Relaxed point defects in ZnIn2SnAs4 (I-42m)

Each is one defect in a periodic cell, named by the atoms that it adds and removes. Nearby atoms may have rearranged, and its site needn't be the most stable one. Unless it was free, the lattice is the bulk crystal's, which may come from another functional.

Ge in place of one As atom (As63GeIn32Sn16Zn16, charge -1), relaxed in r2SCAN:
128
Lattice="11.9644 11.9644 0 -11.9644 11.9644 0 0 11.9644 12.0134" pbc="T T T"
Sn -2.979 3.001 0.004
Zn -5.982 5.996 0
Zn 5.979 5.987 0.003
Sn -8.969 8.992 0.006
Sn 2.991 8.968 0.006
Zn -0.001 11.973 0
Zn 5.986 11.978 0.004
Sn -2.998 14.956 0.005
Sn 2.992 14.959 0.002
Zn 0.002 17.963 0
Sn -2.997 20.934 0.018
Sn -9.026 14.91 0.06
As -1.425 4.556 1.444
As -4.546 7.414 1.44
As 1.438 7.405 1.442
As -7.405 10.535 1.447
As -1.428 10.532 1.432
As 4.558 10.533 1.432
Ge -10.584 13.333 1.421
As -4.556 13.397 1.442
As 1.436 13.397 1.441
As 7.427 13.398 1.439
As -7.409 16.514 1.412
As -1.427 16.519 1.43
As 4.556 16.518 1.435
As -4.554 19.371 1.441
As 1.435 19.388 1.438
As -1.428 22.498 1.418
In -2.987 5.978 2.997
In -5.984 8.972 2.997
In 0 8.964 3.003
In -9.012 12.006 2.967
In -2.995 11.961 3.002
In 2.995 11.961 3.007
In -11.922 14.909 2.961
In -6.006 14.959 3.004
In -0.002 14.956 3.006
In 5.988 14.95 3.004
In -8.964 17.919 3.005
In -2.991 17.945 3.008
In 2.989 17.952 3.003
In -5.982 20.931 3.01
In 0.009 20.957 3.009
In -2.968 23.936 3.01
As -1.565 7.541 4.58
As -4.427 10.403 4.571
As 1.554 10.406 4.57
As -7.548 13.513 4.581
As -1.565 13.525 4.578
As 4.42 13.527 4.579
As -10.423 16.382 4.567
As -4.43 16.387 4.568
As 1.556 16.391 4.57
As 7.541 16.389 4.571
As -7.55 19.505 4.578
As -1.561 19.515 4.572
As 4.42 19.51 4.58
As -4.422 22.375 4.564
As 1.578 22.371 4.575
As -1.561 25.511 4.582
Zn -2.988 8.985 6.007
Zn 2.995 8.984 6.01
Sn -5.984 11.972 6.004
Sn 0.002 11.968 6.015
Zn -8.973 14.969 5.997
Zn -2.99 14.971 6.008
Zn 2.992 14.967 6.013
Zn 8.973 14.961 6.011
Sn -11.954 17.945 6.003
Sn -5.982 17.949 6.01
Sn 5.982 17.946 6.008
Sn -0.002 17.953 6.008
Zn 2.989 20.946 6.012
Zn -2.99 20.951 6.007
Sn -5.978 23.928 6.01
Sn 0 23.929 5.992
As -1.555 10.405 7.449
As -4.42 13.529 7.432
As 1.565 13.528 7.446
As -7.54 16.39 7.447
As -1.552 16.389 7.447
As 4.43 16.39 7.45
As -10.4 19.508 7.437
As -4.417 19.511 7.438
As 1.566 19.506 7.439
As 7.548 19.508 7.439
As -7.541 22.376 7.449
As -1.553 22.374 7.444
As 4.43 22.37 7.446
As -4.417 25.491 7.439
As 1.565 25.489 7.433
As -1.554 28.355 7.444
In -5.979 14.957 9.009
In 0.009 14.966 9.028
In -8.973 17.949 9.011
In -2.993 17.944 9.011
In 2.979 17.937 9.017
In -11.955 20.932 9.01
In -5.983 20.937 9.011
In -0.001 20.934 9.007
In 5.983 20.936 9.014
In -8.964 23.937 9.031
In -2.994 23.923 9.009
In 2.988 23.926 9.007
In 8.962 23.931 9.005
In -5.987 26.903 9.016
In 0.001 26.914 9.005
In -2.989 29.906 9.014
As -1.452 13.396 10.558
As -4.557 16.519 10.586
As 1.443 16.518 10.592
As -7.421 19.383 10.58
As -1.436 19.381 10.575
As 4.547 19.376 10.574
As -10.545 22.495 10.576
As -4.558 22.502 10.585
As 1.429 22.496 10.585
As 7.409 22.497 10.587
As -7.421 25.384 10.586
As -1.438 25.363 10.577
As 4.546 25.362 10.575
As -4.557 28.48 10.581
As 1.426 28.481 10.583
As -1.439 31.348 10.577
Zn -0.004 11.986 12.002
Zn -0.002 17.947 12.009
Sn -2.995 20.938 12.012
Zn -5.998 23.94 12.009

Ge in place of one As atom (As63GeIn32Sn16Zn16, atomic moments summing to 0.6 μB), relaxed in r2SCAN:
128
Lattice="11.9644 11.9644 0 -11.9644 11.9644 0 0 11.9644 12.0134" pbc="T T T"
Sn -2.975 3.001 0.009
Zn -5.978 5.994 -0.001
Sn -8.966 8.984 0.001
Sn 2.997 8.972 0.002
Zn 5.988 11.978 0.002
Sn -9.015 14.918 0.041
Sn -2.992 14.96 0.002
Sn 2.995 14.96 0.002
Sn -3 20.928 0.005
As -1.42 4.562 1.444
As -4.545 7.418 1.436
As 1.442 7.407 1.436
As -7.405 10.543 1.438
As -1.422 10.536 1.431
As 4.563 10.536 1.43
Ge -10.578 13.353 1.425
As -4.551 13.401 1.437
As 1.438 13.399 1.437
As 7.43 13.398 1.436
As -7.407 16.52 1.411
As -1.423 16.523 1.429
As 4.56 16.52 1.432
As -4.553 19.371 1.439
As 1.436 19.39 1.435
As -1.432 22.496 1.422
In -2.983 5.981 2.997
In -5.981 8.97 2.994
In 0.007 8.967 2.998
In -2.987 11.968 2.997
In 2.999 11.963 3.002
In -11.922 14.913 2.974
In 5.99 14.95 3
In -5.995 14.962 2.995
In 0.003 14.957 3.001
In -8.96 17.927 3.004
In -2.988 17.944 3.005
In 2.992 17.95 2.998
In -5.978 20.934 3.006
In 0.004 20.945 3.006
In -2.973 23.935 3.011
In 2.955 23.931 2.98
As -1.561 7.549 4.574
As -4.426 10.414 4.563
As 1.561 10.408 4.566
As -7.555 13.527 4.567
As -1.56 13.531 4.573
As 4.423 13.529 4.575
As -10.413 16.39 4.573
As -4.426 16.389 4.569
As 1.56 16.394 4.566
As 7.546 16.39 4.565
As -7.544 19.51 4.578
As -1.563 19.514 4.573
As 4.422 19.514 4.571
As -4.418 22.373 4.566
As 1.566 22.369 4.582
As -1.562 25.51 4.584
Sn 0.007 5.984 6.003
Zn -2.99 8.984 5.998
Zn 2.998 8.986 6.009
Sn -5.984 11.968 6.002
Sn 0.008 11.971 6.005
Zn -8.968 14.971 6.006
Zn -2.986 14.968 6.004
Zn 2.995 14.968 6.005
Zn 8.973 14.962 6.01
Sn 5.987 17.947 5.999
Sn -5.977 17.951 6.01
Sn 0.001 17.953 6.004
Zn -2.988 20.949 6.009
Zn 2.995 20.939 6.011
Sn -5.975 23.93 6.006
Sn -0.005 23.933 6.006
As -1.552 10.41 7.438
As -4.415 13.535 7.435
As 1.571 13.53 7.438
As -7.533 16.393 7.45
As -1.552 16.39 7.443
As 4.434 16.393 7.438
As -10.394 19.509 7.434
As -4.413 19.512 7.441
As 1.566 19.509 7.437
As 7.551 19.512 7.431
As -7.534 22.376 7.445
As 4.426 22.376 7.441
As -4.413 25.492 7.437
As 1.568 25.494 7.437
As -1.553 28.355 7.442
As -1.555 22.371 7.45
In -2.989 11.958 9.005
In -5.975 14.955 9.015
In 0.019 14.967 9.016
In -8.97 17.95 9.013
In -2.987 17.943 9.01
In 2.995 17.943 9.004
In -11.958 20.928 9
In -5.978 20.939 9.012
In 0.004 20.933 9.011
In 5.988 20.936 9.003
In -8.957 23.938 9.019
In -2.994 23.926 9.013
In 2.99 23.93 9.01
In -5.98 26.91 9.005
In 0.004 26.917 9.009
In -2.989 29.905 9.006
As -1.424 13.403 10.572
As -4.549 16.52 10.585
As 1.449 16.528 10.576
As -7.413 19.383 10.577
As -1.431 19.38 10.577
As 4.555 19.386 10.568
As -10.535 22.496 10.567
As -4.557 22.505 10.587
As 1.432 22.5 10.584
As 7.412 22.503 10.581
As -7.414 25.388 10.574
As -1.434 25.366 10.576
As 4.55 25.364 10.576
As -4.553 28.484 10.577
As 1.429 28.485 10.583
As -1.436 31.349 10.572
Zn 0.007 17.943 12.006
Zn 5.981 17.952 12.008
Sn -2.989 20.941 12.012
Zn -5.995 23.948 12.004
Zn 0.002 23.939 12.012
Zn 0.003 29.926 12.012
Zn 0.001 35.879 12.008

Mg in place of one In atom (As64In31MgSn16Zn16, charge -1), relaxed in r2SCAN:
128
Lattice="11.9644 11.9644 0 -11.9644 11.9644 0 0 11.9644 12.0134" pbc="T T T"
Sn -2.977 3.014 0.012
Zn -5.979 5.992 0
Zn -0.041 5.974 0.014
Zn 5.976 5.984 0.004
Sn 2.981 8.96 0.012
Zn -11.928 11.99 0.018
Zn 5.986 11.974 0.003
Sn -8.995 14.923 0.02
Sn -2.985 20.943 0.008
As -1.402 4.509 1.444
As -4.546 7.412 1.444
As 1.431 7.392 1.441
As -7.411 10.534 1.435
As -1.427 10.527 1.431
As 4.555 10.529 1.428
As -4.552 13.395 1.441
As 1.437 13.393 1.438
As 7.429 13.393 1.434
As -7.424 16.513 1.428
As -1.428 16.514 1.429
As 4.559 16.513 1.432
As -4.548 19.377 1.435
As 1.435 19.382 1.439
As -1.427 22.512 1.43
As -10.564 13.431 1.468
Mg -0.004 2.995 3
In -2.96 5.954 2.968
In -0.004 8.951 3.004
In -9.003 11.978 2.972
In -2.993 11.955 3.001
In 2.996 11.957 3.006
In -0.002 14.95 3.003
In 5.998 14.948 3.002
In -6.003 14.951 3.003
In -8.995 17.909 3.037
In -2.994 17.942 3.005
In 2.993 17.944 3.001
In -5.984 20.931 3.006
In 0 20.949 3.004
In 5.979 20.931 3
In -2.969 23.953 3.032
As -10.445 16.351 4.55
As -1.521 25.515 4.546
As -1.564 7.524 4.578
As -4.429 10.401 4.57
As 1.553 10.4 4.566
As -7.564 13.52 4.575
As -1.566 13.521 4.578
As 4.423 13.525 4.575
As -4.434 16.384 4.567
As 1.555 16.387 4.569
As 7.556 16.384 4.564
As -7.548 19.504 4.57
As -1.565 19.509 4.574
As 4.419 19.504 4.58
As -4.426 22.371 4.56
As 1.555 22.379 4.572
Zn -2.986 8.972 6.001
Zn 2.993 8.977 6.005
Sn -5.991 11.967 5.999
Sn 0.002 11.961 6.011
Zn -8.991 14.995 5.99
Zn -2.994 14.966 6.007
Zn 2.994 14.962 6.008
Sn -11.934 17.926 5.992
Sn -5.989 17.947 6.008
Sn -0.003 17.948 6.01
Sn 5.991 17.936 5.998
Zn 2.987 20.95 6.003
Zn -2.993 20.953 6.004
Sn -5.975 23.927 6.009
Sn -0.027 23.946 5.99
Zn -2.968 26.891 5.983
As -1.559 10.401 7.445
As -4.421 13.52 7.434
As 1.563 13.525 7.441
As -7.538 16.382 7.447
As -1.557 16.385 7.448
As 4.429 16.387 7.445
As -10.401 19.508 7.438
As -4.418 19.507 7.433
As 1.566 19.504 7.44
As 7.548 19.501 7.437
As -7.538 22.37 7.442
As -1.553 22.368 7.444
As 4.427 22.367 7.446
As -4.417 25.494 7.438
As 1.565 25.486 7.427
As -1.554 28.347 7.431
In -2.988 11.965 9.014
In -5.981 14.952 9.009
In -0.001 14.951 9.024
In -8.975 17.944 9.006
In -2.999 17.943 9.012
In 2.982 17.93 9.018
In -11.959 20.93 9.008
In -5.982 20.933 9.008
In -0.005 20.935 9.008
In 5.983 20.929 9.01
In -8.971 23.923 9.014
In -2.995 23.921 9.005
In 2.979 23.925 9.005
In -5.983 26.91 9.01
In 0.001 26.913 8.996
In -2.983 29.897 9.004
As -1.437 13.392 10.584
As -4.561 16.511 10.581
As 1.423 16.513 10.597
As -7.418 19.377 10.576
As -1.436 19.38 10.57
As 4.543 19.375 10.576
As -10.542 22.496 10.581
As -4.558 22.497 10.583
As 1.427 22.491 10.586
As 7.409 22.495 10.583
As -7.418 25.363 10.575
As -1.436 25.359 10.572
As 4.545 25.355 10.572
As -4.556 28.48 10.581
As 1.425 28.477 10.58
As -1.438 31.343 10.574
Sn -8.972 20.942 12.012
Sn -2.996 20.932 12.012
Zn -5.988 23.936 12.012
Zn -0.002 23.933 12.011
Sn -2.994 26.915 12.012
Sn 2.993 26.92 12.012
Zn 0.002 29.922 12.012

Ge in place of one As atom (As63GeIn32Sn16Zn16, charge -1), relaxed in r2SCAN+rVV10:
128
Lattice="11.9109 11.9109 0 -11.9109 11.9109 0 0 11.9109 11.9637" pbc="T T T"
Sn -2.964 2.989 0.005
Zn -5.955 5.97 0
Zn 5.953 5.961 0.002
Sn 2.979 8.928 0.006
Sn -8.928 8.954 0.007
Zn 0 11.921 0
Zn 5.96 11.926 0.004
Sn -2.984 14.889 0.006
Sn 2.979 14.893 0.002
Zn 0.002 17.884 0.001
Sn -2.984 20.841 0.018
Sn -8.987 14.843 0.062
As -1.415 4.539 1.438
As -4.527 7.38 1.433
As 1.431 7.37 1.436
As -7.367 10.492 1.441
As -1.418 10.488 1.425
As 4.541 10.489 1.425
Ge -10.54 13.269 1.415
As -4.537 13.335 1.436
As 1.429 13.336 1.434
As 7.394 13.337 1.432
As -7.373 16.442 1.403
As -1.417 16.448 1.423
As 4.539 16.447 1.428
As -4.536 19.281 1.436
As 1.428 19.301 1.431
As -1.418 22.4 1.411
In -11.868 14.843 2.949
In -2.972 5.953 2.985
In -5.956 8.932 2.985
In 0.001 8.924 2.99
In -2.981 11.908 2.99
In 2.984 11.908 2.995
In -8.97 11.952 2.955
In -5.98 14.892 2.993
In -0.002 14.889 2.993
In 5.962 14.884 2.991
In -8.922 17.839 2.992
In -2.976 17.865 2.996
In 2.977 17.872 2.991
In -5.955 20.839 2.997
In 0.01 20.865 2.996
In -2.952 23.831 2.997
As -10.374 16.307 4.549
As -4.398 22.274 4.545
As -1.56 7.511 4.562
As -4.405 10.355 4.553
As 1.55 10.358 4.552
As -7.517 13.456 4.565
As -1.559 13.467 4.561
As 4.399 13.47 4.562
As -4.407 16.312 4.55
As 1.553 16.316 4.552
As 7.511 16.314 4.552
As -7.518 19.421 4.56
As -1.555 19.432 4.554
As 4.399 19.426 4.562
As 1.576 22.27 4.557
As -1.555 25.402 4.565
Zn -2.974 8.946 5.983
Zn 2.983 8.946 5.986
Sn -5.957 11.919 5.979
Sn 0.003 11.915 5.99
Zn -8.932 14.903 5.975
Zn -2.975 14.905 5.983
Zn 2.98 14.901 5.988
Zn 8.934 14.895 5.987
Sn -11.899 17.866 5.979
Sn -5.954 17.87 5.985
Sn -0.001 17.874 5.983
Sn 5.956 17.866 5.983
Zn -2.976 20.858 5.982
Zn 2.977 20.853 5.987
Sn -5.95 23.822 5.985
Sn 0.001 23.823 5.965
As -1.549 10.358 7.418
As -4.397 13.472 7.4
As 1.562 13.47 7.414
As -7.507 16.315 7.416
As -1.545 16.315 7.415
As 4.409 16.315 7.418
As -10.35 19.424 7.405
As -4.394 19.427 7.406
As 1.563 19.421 7.407
As 7.518 19.423 7.407
As -7.508 22.275 7.418
As -1.546 22.273 7.412
As 4.41 22.268 7.415
As -4.394 25.38 7.407
As 1.561 25.377 7.402
As -1.548 28.227 7.412
In -5.95 14.89 8.972
In 0.011 14.9 8.991
In -8.933 17.869 8.974
In -2.979 17.865 8.974
In 2.967 17.857 8.979
In -11.9 20.838 8.972
In -5.955 20.843 8.974
In 0.001 20.842 8.97
In 5.958 20.843 8.977
In -8.923 23.83 8.995
In -2.979 23.817 8.972
In 2.975 23.82 8.97
In 8.921 23.824 8.967
In -5.959 26.784 8.979
In 0.002 26.795 8.969
In -2.975 29.773 8.976
As -1.444 13.336 10.513
As -4.538 16.448 10.544
As -7.385 19.296 10.537
As -1.426 19.293 10.532
As 4.529 19.288 10.531
As -10.5 22.397 10.534
As -4.539 22.404 10.542
As 1.421 22.399 10.543
As 7.375 22.399 10.545
As -1.429 25.248 10.534
As 4.529 25.247 10.532
As -7.386 25.27 10.544
As -4.538 28.355 10.538
As 1.418 28.357 10.541
As -1.43 31.206 10.535
As 1.436 16.448 10.55
Zn -0.007 11.932 11.949
Zn -0.001 17.867 11.96
Sn -2.98 20.845 11.962
Zn -5.97 23.834 11.959

Ge in place of one As atom (As63GeIn32Sn16Zn16, atomic moments summing to 0.6 μB), relaxed in r2SCAN+rVV10:
128
Lattice="11.9109 11.9109 0 -11.9109 11.9109 0 0 11.9109 11.9637" pbc="T T T"
Sn -2.96 2.988 0.008
Zn -5.952 5.968 -0.001
Sn -8.926 8.946 0.001
Sn 2.984 8.932 0.001
Zn 5.962 11.925 0.002
Sn -8.977 14.851 0.042
Sn -2.978 14.894 0.001
Sn 2.981 14.893 0.001
Sn -2.987 20.834 0.004
As -1.411 4.544 1.438
As -4.526 7.383 1.429
As 1.434 7.372 1.429
As -7.369 10.5 1.431
As -1.413 10.491 1.423
As 4.545 10.491 1.422
Ge -10.535 13.29 1.418
As -4.532 13.34 1.43
As 1.43 13.337 1.43
As 7.395 13.337 1.429
As -7.371 16.448 1.403
As 4.542 16.449 1.424
As -1.414 16.452 1.421
As -4.535 19.282 1.432
As 1.427 19.303 1.428
As -1.424 22.398 1.413
In -2.97 5.955 2.984
In -5.955 8.931 2.981
In 0.007 8.926 2.986
In -2.972 11.914 2.984
In 2.987 11.909 2.989
In -11.869 14.847 2.962
In -5.968 14.896 2.982
In 0.002 14.89 2.987
In 5.963 14.883 2.987
In -8.918 17.847 2.99
In -2.973 17.865 2.992
In 2.979 17.87 2.985
In -5.952 20.841 2.993
In 0.005 20.854 2.993
In -2.958 23.828 2.998
In 2.943 23.828 2.967
As -4.404 10.366 4.544
As 1.557 10.359 4.547
As -7.523 13.471 4.549
As -4.403 16.314 4.55
As 1.555 16.319 4.546
As 7.514 16.315 4.545
As -4.395 22.271 4.546
As -1.557 7.519 4.556
As -1.555 13.473 4.555
As 4.401 13.471 4.557
As -10.364 16.315 4.553
As -7.512 19.426 4.56
As -1.558 19.431 4.554
As 4.399 19.43 4.553
As 1.563 22.268 4.564
As -1.557 25.4 4.566
Sn 0.007 5.958 5.977
Zn -2.977 8.945 5.973
Zn 2.984 8.946 5.983
Sn -5.958 11.917 5.976
Sn 0.008 11.918 5.98
Zn -8.927 14.906 5.981
Zn -2.973 14.902 5.98
Zn 2.98 14.901 5.979
Zn 8.933 14.896 5.985
Sn -5.95 17.871 5.985
Sn 0.001 17.873 5.978
Sn 5.961 17.867 5.973
Zn 2.982 20.846 5.987
Zn -2.974 20.856 5.984
Sn -5.948 23.823 5.98
Sn -0.004 23.826 5.981
As -1.548 10.362 7.407
As -4.394 13.477 7.403
As 1.566 13.472 7.406
As -7.501 16.319 7.419
As -1.546 16.316 7.411
As 4.412 16.318 7.405
As -10.345 19.424 7.401
As -4.391 19.427 7.409
As 1.562 19.425 7.404
As 7.52 19.427 7.399
As -7.502 22.274 7.413
As -1.55 22.27 7.419
As 4.406 22.275 7.409
As -4.391 25.38 7.404
As 1.564 25.382 7.403
As -1.547 28.226 7.41
In -2.977 11.906 8.967
In -5.947 14.89 8.978
In 0.02 14.901 8.978
In -8.93 17.871 8.976
In -2.974 17.863 8.972
In 2.982 17.863 8.965
In -11.904 20.833 8.961
In -5.951 20.845 8.974
In 0.005 20.84 8.974
In 5.963 20.844 8.965
In -8.917 23.832 8.982
In -2.981 23.819 8.975
In 2.977 23.823 8.972
In -5.953 26.79 8.967
In 0.005 26.797 8.971
In -2.976 29.771 8.968
As -1.416 13.342 10.527
As -4.531 16.449 10.543
As 1.442 16.457 10.534
As -7.378 19.296 10.534
As -1.422 19.291 10.533
As 4.537 19.298 10.523
As -10.491 22.398 10.522
As -4.539 22.408 10.544
As 1.424 22.402 10.541
As 7.377 22.406 10.539
As 4.532 25.249 10.532
As -7.38 25.274 10.531
As -1.426 25.25 10.532
As -4.535 28.36 10.533
As 1.421 28.36 10.54
As -1.427 31.207 10.528
Zn 0.007 17.863 11.956
Zn 5.954 17.872 11.957
Sn -2.976 20.848 11.961
Zn -5.968 23.842 11.954
Zn 0.002 23.832 11.962
Zn 11.91 23.809 11.954
Zn 0.003 29.794 11.961
